Relaxed structures from a DFT study of Cu(CH3CH(CH2)NC(CH3)NCH(CH3)CH3) adsorbed on Al-terminated θ-CuAl2(001)

They can include metastable forms and reference structures, such as a clean host or a free molecule. Learned potentials proposed many of the starting structures, and made any amorphous part.

A slab (Al80C8Cu31H16N2), relaxed in rev-vdW-DF2 with the first 60 atoms held:
137
Lattice="13.5152 0 0 0 13.5152 0 0 0 25" pbc="T T F"
Al 2.275 0.068 6
Al 5.474 0.428 6
Al 13.447 2.275 6
Al 3.131 2.635 6
Al 7.681 2.771 6
Al 10.88 3.131 6
Al 5.338 4.978 6
Al 8.537 5.338 6
Al 13.087 5.474 6
Al 2.771 5.834 6
Al 10.744 7.681 6
Al 0.428 8.041 6
Al 4.978 8.177 6
Al 8.177 8.537 6
Al 2.635 10.384 6
Al 5.834 10.744 6
Al 10.384 10.88 6
Al 0.068 11.24 6
Al 8.041 13.087 6
Al 11.24 13.447 6
Cu 0 0 7.218
Cu 9.461 1.352 7.218
Cu 5.406 2.703 7.218
Cu 1.352 4.055 7.218
Cu 10.812 5.406 7.218
Cu 6.758 6.758 7.218
Cu 2.703 8.109 7.218
Cu 12.164 9.461 7.218
Cu 8.109 10.812 7.218
Cu 4.055 12.164 7.218
Al 3.987 0.924 8.435
Al 7.186 1.284 8.435
Al 11.736 1.419 8.435
Al 1.419 1.779 8.435
Al 9.393 3.627 8.435
Al 12.591 3.987 8.435
Al 3.627 4.122 8.435
Al 6.826 4.482 8.435
Al 1.284 6.33 8.435
Al 4.482 6.69 8.435
Al 9.033 6.826 8.435
Al 12.232 7.186 8.435
Al 6.69 9.033 8.435
Al 9.889 9.393 8.435
Al 0.924 9.529 8.435
Al 4.122 9.889 8.435
Al 12.096 11.736 8.435
Al 1.779 12.096 8.435
Al 6.33 12.232 8.435
Al 9.529 12.591 8.435
Cu 0 0 9.653
Cu 9.461 1.352 9.653
Cu 5.406 2.703 9.653
Cu 1.352 4.055 9.653
Cu 10.812 5.406 9.653
Cu 6.758 6.758 9.653
Cu 2.703 8.109 9.653
Cu 12.164 9.461 9.653
Cu 8.109 10.812 9.653
Cu 4.055 12.164 9.653
Al 3.112 2.583 10.741
Al 13.452 2.271 10.839
Al 7.699 2.78 10.802
Al 10.917 3.118 10.794
Al 5.313 4.994 10.798
Al 8.525 5.325 10.813
Al 13.103 5.505 10.802
Al 2.775 5.818 10.812
Al 10.73 7.694 10.808
Al 0.431 8.054 10.845
Al 4.981 8.194 10.81
Al 8.188 8.529 10.818
Al 2.611 10.418 10.786
Al 5.817 10.731 10.808
Al 10.405 10.903 10.81
Al 0.098 11.249 10.786
Al 8.006 13.103 10.816
Al 11.253 13.434 10.817
Al 2.289 0.028 10.867
Al 5.431 0.414 10.861
Cu 5.376 2.671 12.03
Cu 0.063 0.016 12.147
Cu 9.458 1.339 12.131
Cu 1.356 4.042 12.122
Cu 10.818 5.416 12.111
Cu 6.738 6.755 12.132
Cu 2.684 8.109 12.121
Cu 12.187 9.473 12.127
Cu 8.123 10.805 12.123
Cu 4.039 12.201 12.173
Al 1.728 1.746 12.982
Al 1.012 9.783 13.005
Al 4.13 9.879 13.045
Al 7.173 1.244 13.113
Al 11.757 1.455 13.092
Al 9.399 3.63 13.072
Al 12.576 3.948 13.075
Al 6.901 4.482 13.081
Al 1.252 6.322 13.097
Al 4.428 6.598 13.061
Al 9.038 6.865 13.084
Al 12.288 7.173 13.075
Al 6.615 9.056 13.076
Al 9.898 9.345 13.076
Al 12.138 11.758 13.1
Al 6.362 12.249 13.07
Al 9.625 12.557 13.066
Al 3.606 4.063 13.16
Al 1.874 12.311 13.49
Al 4.146 0.714 13.757
Cu 5.498 2.779 14.341
H 4.3 11.18 15.28
C 1.959 12.747 15.474
H 1.385 0.163 15.627
N 4.157 0.413 15.696
H 6.269 4.937 15.892
H 1.367 11.941 15.949
H 8.054 3.085 16.086
N 5.428 2.308 16.188
C 3.287 12.845 16.239
C 4.019 11.504 16.295
C 4.841 1.179 16.577
H 3.376 10.725 16.734
C 5.881 4.632 16.878
H 4.8 4.836 16.893
H 4.95 11.561 16.878
C 7.665 2.854 17.091
C 6.164 3.154 17.148
H 7.871 1.793 17.296
H 3.018 13.127 17.27
H 6.37 5.255 17.642
H 8.215 3.465 17.823
C 4.954 0.755 18.031
H 5.799 2.951 18.166
H 4.76 13.205 18.168
H 5.964 0.954 18.407
H 4.247 1.313 18.665

A slab (Al80C8Cu31H16N2), relaxed in rev-vdW-DF2 with the first 60 atoms held:
137
Lattice="13.5152 0 0 0 13.5152 0 0 0 25" pbc="T T F"
Al 2.275 0.068 6
Al 5.474 0.428 6
Al 13.447 2.275 6
Al 3.131 2.635 6
Al 7.681 2.771 6
Al 10.88 3.131 6
Al 5.338 4.978 6
Al 8.537 5.338 6
Al 13.087 5.474 6
Al 2.771 5.834 6
Al 10.744 7.681 6
Al 0.428 8.041 6
Al 4.978 8.177 6
Al 8.177 8.537 6
Al 2.635 10.384 6
Al 5.834 10.744 6
Al 10.384 10.88 6
Al 0.068 11.24 6
Al 8.041 13.087 6
Al 11.24 13.447 6
Cu 0 0 7.218
Cu 9.461 1.352 7.218
Cu 5.406 2.703 7.218
Cu 1.352 4.055 7.218
Cu 10.812 5.406 7.218
Cu 6.758 6.758 7.218
Cu 2.703 8.109 7.218
Cu 12.164 9.461 7.218
Cu 8.109 10.812 7.218
Cu 4.055 12.164 7.218
Al 3.987 0.924 8.435
Al 7.186 1.284 8.435
Al 11.736 1.419 8.435
Al 1.419 1.779 8.435
Al 9.393 3.627 8.435
Al 12.591 3.987 8.435
Al 3.627 4.122 8.435
Al 6.826 4.482 8.435
Al 1.284 6.33 8.435
Al 4.482 6.69 8.435
Al 9.033 6.826 8.435
Al 12.232 7.186 8.435
Al 6.69 9.033 8.435
Al 9.889 9.393 8.435
Al 0.924 9.529 8.435
Al 4.122 9.889 8.435
Al 12.096 11.736 8.435
Al 1.779 12.096 8.435
Al 6.33 12.232 8.435
Al 9.529 12.591 8.435
Cu 0 0 9.653
Cu 9.461 1.352 9.653
Cu 5.406 2.703 9.653
Cu 1.352 4.055 9.653
Cu 10.812 5.406 9.653
Cu 6.758 6.758 9.653
Cu 2.703 8.109 9.653
Cu 12.164 9.461 9.653
Cu 8.109 10.812 9.653
Cu 4.055 12.164 9.653
Al 0.437 8.011 10.74
Al 8.195 8.512 10.731
Al 2.275 0.07 10.813
Al 5.482 0.442 10.821
Al 13.412 2.272 10.798
Al 3.122 2.594 10.783
Al 7.694 2.847 10.752
Al 10.881 3.149 10.832
Al 13.098 5.453 10.752
Al 2.814 5.819 10.78
Al 5.016 8.228 10.769
Al 2.623 10.402 10.816
Al 5.833 10.757 10.826
Al 10.384 10.843 10.844
Al 0.072 11.219 10.801
Al 8.012 13.112 10.806
Al 11.226 13.396 10.79
Al 5.381 4.98 10.87
Al 8.557 5.381 10.863
Al 10.716 7.648 10.931
Cu 9.465 1.341 12.102
Cu 5.419 2.729 12.129
Cu 1.356 4.027 12.104
Cu 6.8 6.732 12.138
Cu 2.724 8.145 12.096
Cu 8.057 10.866 12.115
Cu 4.049 12.177 12.134
Cu 13.501 13.495 12.108
Cu 10.822 5.448 12.239
Cu 12.11 9.329 12.227
Al 9.197 3.638 12.96
Al 3.642 4.135 13.039
Al 4.508 6.715 13.021
Al 12.942 6.922 12.982
Al 9.576 9.223 12.996
Al 0.939 9.611 13.037
Al 3.93 0.953 13.09
Al 7.205 1.335 13.091
Al 11.728 1.393 13.097
Al 1.426 1.75 13.081
Al 12.576 3.865 13.069
Al 6.7 9.003 13.116
Al 4.224 9.882 13.07
Al 12.069 11.699 13.072
Al 1.763 12.086 13.103
Al 6.333 12.368 13.086
Al 9.592 12.573 13.068
Al 6.627 4.497 13.427
Al 1.859 6.152 13.371
Al 8.742 6.381 13.676
Cu 10.871 7.499 13.909
H 12.379 9.407 15.29
C 6.426 4.976 15.386
H 5.855 5.921 15.437
H 8.532 3.212 15.581
N 8.7 6.048 15.589
H 5.795 4.215 15.879
H 13.392 7.093 15.918
N 10.65 7.312 15.864
C 7.706 5.126 16.216
H 10.956 9.998 16.181
C 11.887 9.418 16.274
C 9.657 6.6 16.385
C 8.327 3.755 16.518
C 11.604 7.998 16.76
C 12.894 7.186 16.897
H 12.55 9.934 16.985
H 7.631 3.144 17.114
H 9.277 3.837 17.065
H 7.39 5.579 17.171
H 12.692 6.168 17.265
H 0.076 7.678 17.592
H 11.158 8.106 17.76
C 9.586 6.438 17.896
H 8.918 5.638 18.212
H 10.577 6.222 18.311
H 9.226 7.372 18.357

A slab (Al80C8Cu31H16N2), relaxed in rev-vdW-DF2 with the first 60 atoms held:
137
Lattice="13.5152 0 0 0 13.5152 0 0 0 25" pbc="T T F"
Al 2.275 0.068 6
Al 5.474 0.428 6
Al 13.447 2.275 6
Al 3.131 2.635 6
Al 7.681 2.771 6
Al 10.88 3.131 6
Al 5.338 4.978 6
Al 8.537 5.338 6
Al 13.087 5.474 6
Al 2.771 5.834 6
Al 10.744 7.681 6
Al 0.428 8.041 6
Al 4.978 8.177 6
Al 8.177 8.537 6
Al 2.635 10.384 6
Al 5.834 10.744 6
Al 10.384 10.88 6
Al 0.068 11.24 6
Al 8.041 13.087 6
Al 11.24 13.447 6
Cu 0 0 7.218
Cu 9.461 1.352 7.218
Cu 5.406 2.703 7.218
Cu 1.352 4.055 7.218
Cu 10.812 5.406 7.218
Cu 6.758 6.758 7.218
Cu 2.703 8.109 7.218
Cu 12.164 9.461 7.218
Cu 8.109 10.812 7.218
Cu 4.055 12.164 7.218
Al 3.987 0.924 8.435
Al 7.186 1.284 8.435
Al 11.736 1.419 8.435
Al 1.419 1.779 8.435
Al 9.393 3.627 8.435
Al 12.591 3.987 8.435
Al 3.627 4.122 8.435
Al 6.826 4.482 8.435
Al 1.284 6.33 8.435
Al 4.482 6.69 8.435
Al 9.033 6.826 8.435
Al 12.232 7.186 8.435
Al 6.69 9.033 8.435
Al 9.889 9.393 8.435
Al 0.924 9.529 8.435
Al 4.122 9.889 8.435
Al 12.096 11.736 8.435
Al 1.779 12.096 8.435
Al 6.33 12.232 8.435
Al 9.529 12.591 8.435
Cu 0 0 9.653
Cu 9.461 1.352 9.653
Cu 5.406 2.703 9.653
Cu 1.352 4.055 9.653
Cu 10.812 5.406 9.653
Cu 6.758 6.758 9.653
Cu 2.703 8.109 9.653
Cu 12.164 9.461 9.653
Cu 8.109 10.812 9.653
Cu 4.055 12.164 9.653
Al 2.277 0.092 10.813
Al 5.505 0.432 10.815
Al 13.424 2.253 10.773
Al 3.12 2.619 10.802
Al 7.675 2.801 10.791
Al 10.909 3.121 10.759
Al 5.316 4.986 10.805
Al 8.543 5.333 10.812
Al 2.776 5.818 10.812
Al 10.735 7.682 10.816
Al 0.413 8.001 10.784
Al 4.991 8.203 10.813
Al 8.209 8.539 10.815
Al 2.591 10.386 10.777
Al 5.838 10.736 10.81
Al 10.416 10.943 10.811
Al 8.049 13.081 10.819
Al 13.079 5.456 10.873
Al 0.041 11.243 10.857
Al 11.285 13.467 10.868
Cu 9.498 1.361 12.028
Cu 5.413 2.709 12.126
Cu 1.297 4.05 12.136
Cu 6.764 6.784 12.122
Cu 2.725 8.089 12.107
Cu 12.163 9.481 12.123
Cu 8.145 10.836 12.133
Cu 4.078 12.182 12.117
Cu 10.844 5.363 12.153
Cu 13.512 13.482 12.164
Al 12.451 3.555 13.027
Al 1.809 11.96 13.006
Al 3.925 0.959 13.075
Al 7.183 1.27 13.12
Al 1.435 1.787 13.072
Al 9.338 3.644 13.071
Al 3.598 4.131 13.091
Al 6.853 4.501 13.065
Al 1.232 6.352 13.082
Al 4.47 6.608 13.064
Al 9.066 6.859 13.087
Al 12.262 7.188 13.103
Al 6.655 9.08 13.079
Al 9.894 9.355 13.079
Al 0.95 9.483 13.064
Al 4.152 9.888 13.071
Al 6.364 12.283 13.08
Al 9.702 12.575 13.058
Al 12.359 11.602 13.443
Al 11.862 0.968 13.773
Cu 9.426 1.454 14.352
H 1.12 13.431 15.175
C 12.456 11.593 15.464
N 11.936 0.508 15.671
H 7.455 2.762 15.849
H 13.159 10.815 15.809
H 11.447 11.26 15.773
H 9.433 4.383 15.895
N 9.999 1.695 16.172
C 12.778 12.908 16.196
C 0.75 13.253 16.199
C 11.152 1.164 16.561
H 1.339 12.429 16.632
H 0.949 0.654 16.776
H 7.439 1.356 16.947
C 7.74 2.41 16.854
C 9.672 4.035 16.913
C 9.241 2.574 17.083
H 10.755 4.16 17.064
H 12.485 12.75 17.247
H 7.178 3.003 17.592
H 9.142 4.684 17.627
C 11.615 1.317 17.998
H 12.657 1.012 18.121
H 9.438 2.267 18.122
H 11.544 2.37 18.301
H 10.995 0.732 18.695

A slab (Al80C8Cu31H16N2), relaxed in rev-vdW-DF2 with the first 60 atoms held:
137
Lattice="13.5152 0 0 0 13.5152 0 0 0 25" pbc="T T F"
Al 2.275 0.068 6
Al 5.474 0.428 6
Al 13.447 2.275 6
Al 3.131 2.635 6
Al 7.681 2.771 6
Al 10.88 3.131 6
Al 5.338 4.978 6
Al 8.537 5.338 6
Al 13.087 5.474 6
Al 2.771 5.834 6
Al 10.744 7.681 6
Al 0.428 8.041 6
Al 4.978 8.177 6
Al 8.177 8.537 6
Al 2.635 10.384 6
Al 5.834 10.744 6
Al 10.384 10.88 6
Al 0.068 11.24 6
Al 8.041 13.087 6
Al 11.24 13.447 6
Cu 0 0 7.218
Cu 9.461 1.352 7.218
Cu 5.406 2.703 7.218
Cu 1.352 4.055 7.218
Cu 10.812 5.406 7.218
Cu 6.758 6.758 7.218
Cu 2.703 8.109 7.218
Cu 12.164 9.461 7.218
Cu 8.109 10.812 7.218
Cu 4.055 12.164 7.218
Al 3.987 0.924 8.435
Al 7.186 1.284 8.435
Al 11.736 1.419 8.435
Al 1.419 1.779 8.435
Al 9.393 3.627 8.435
Al 12.591 3.987 8.435
Al 3.627 4.122 8.435
Al 6.826 4.482 8.435
Al 1.284 6.33 8.435
Al 4.482 6.69 8.435
Al 9.033 6.826 8.435
Al 12.232 7.186 8.435
Al 6.69 9.033 8.435
Al 9.889 9.393 8.435
Al 0.924 9.529 8.435
Al 4.122 9.889 8.435
Al 12.096 11.736 8.435
Al 1.779 12.096 8.435
Al 6.33 12.232 8.435
Al 9.529 12.591 8.435
Cu 0 0 9.653
Cu 9.461 1.352 9.653
Cu 5.406 2.703 9.653
Cu 1.352 4.055 9.653
Cu 10.812 5.406 9.653
Cu 6.758 6.758 9.653
Cu 2.703 8.109 9.653
Cu 12.164 9.461 9.653
Cu 8.109 10.812 9.653
Cu 4.055 12.164 9.653
Al 7.989 13.106 10.741
Al 2.308 0.092 10.786
Al 13.46 2.273 10.845
Al 3.14 2.606 10.786
Al 7.677 2.766 10.84
Al 10.911 3.115 10.802
Al 5.325 4.965 10.817
Al 8.524 5.301 10.794
Al 13.1 5.488 10.808
Al 2.793 5.813 10.81
Al 10.731 7.693 10.813
Al 0.419 8.03 10.818
Al 4.994 8.212 10.816
Al 8.186 8.52 10.802
Al 2.621 10.401 10.807
Al 10.4 10.905 10.799
Al 0.084 11.237 10.81
Al 11.224 13.443 10.812
Al 5.434 0.414 10.866
Al 5.82 10.787 10.861
Cu 8.076 10.842 12.03
Cu -0.001 0.019 12.121
Cu 9.447 1.346 12.123
Cu 5.423 2.64 12.147
Cu 1.364 4.031 12.127
Cu 10.822 5.4 12.111
Cu 6.745 6.76 12.131
Cu 2.695 8.095 12.123
Cu 12.16 9.48 12.132
Cu 4.09 12.179 12.172
Al 7.151 0.973 12.983
Al 1.672 1.691 13.004
Al 1.768 12.087 13.043
Al 11.727 1.451 13.097
Al 9.354 3.642 13.075
Al 12.579 3.931 13.075
Al 3.649 4.08 13.1
Al 6.862 4.461 13.092
Al 1.235 6.32 13.075
Al 4.447 6.593 13.066
Al 9.036 6.819 13.072
Al 12.271 7.18 13.084
Al 6.648 9.045 13.112
Al 9.886 9.318 13.082
Al 0.946 9.602 13.076
Al 4.138 9.857 13.069
Al 12.003 11.79 13.061
Al 9.467 12.611 13.162
Al 4.201 0.83 13.489
Al 6.116 12.071 13.756
Cu 8.181 10.719 14.343
H 3.06 11.926 15.274
C 4.636 0.745 15.473
H 5.57 1.315 15.627
N 5.809 12.058 15.694
H 3.833 1.339 15.947
H 10.327 9.921 15.902
H 8.464 8.151 16.087
N 7.7 10.781 16.188
C 4.729 12.931 16.237
C 3.384 12.205 16.29
C 6.57 11.368 16.575
H 2.608 12.851 16.729
C 10.02 10.318 16.885
H 3.436 11.272 16.872
H 10.227 11.398 16.893
C 8.236 8.541 17.092
C 8.54 10.041 17.149
H 7.174 8.337 17.299
H 5.01 13.198 17.269
H 10.639 9.832 17.654
H 8.848 7.99 17.823
C 6.139 11.249 18.027
H 8.335 10.405 18.168
H 5.075 11.45 18.161
H 6.329 10.235 18.396
H 6.701 11.948 18.668
